Relaxed crystal structures

CaTa2O4 (Pnnm), relaxed in r2SCAN:
{"group": "Pnnm", "cell": {"a": 5.007, "b": 11.727, "c": 2.972}, "sites": [["Ca", "2a", 0, 0, 0], ["Ta", "4g", 0.3428, 0.2471, 0], ["O", "4g", 0.6816, 0.1421, 0], ["O", "4g", 0.6701, 0.3651, 0]]}

Lu2CuO4 (Cmce), relaxed in r2SCAN:
{"group": "Cmce", "cell": {"a": 11.51, "b": 5.398, "c": 5.393}, "sites": [["Cu", "4a", 0, 0, 0], ["Lu", "8d", 0.3448, 0, 0], ["O", "8f", 0, 0.3069, 0.1939], ["O", "8e", 0.25, 0.239, 0.25]]}

Ta2VO4 (Pnnm), relaxed in r2SCAN:
{"group": "Pnnm", "cell": {"a": 5.022, "b": 10.968, "c": 2.904}, "sites": [["V", "2a", 0, 0, 0], ["Ta", "4g", 0.3536, 0.2438, 0], ["O", "4g", 0.6989, 0.1351, 0], ["O", "4g", 0.6704, 0.3753, 0]]}

HgCo2O4 (Fd-3m), no spin, relaxed in r2SCAN:
{"group": "Fd-3m", "origin": 2, "cell": {"a": 8.413}, "sites": [["Hg", "8a", 0.125, 0.125, 0.125], ["Co", "16d", 0.5, 0.5, 0.5], ["O", "32e", 0.2731, 0.2731, 0.2731]]}

BeTa2O4 (Pmn21), no spin, relaxed in r2SCAN:
{"group": "Pmn2_1", "cell": {"a": 2.891, "b": 5.014, "c": 10.055}, "sites": [["Be", "2a", 0, 0.6145, 0.556], ["Ta", "2a", 0, 0.2446, 0.2798], ["Ta", "2a", 0, 0.2443, 0.7659], ["O", "2a", 0, 0.5935, 0.4021], ["O", "2a", 0, 0.548, 0.1293], ["O", "2a", 0, 0.8904, 0.6413], ["O", "2a", 0, 0.9277, 0.8962]]}
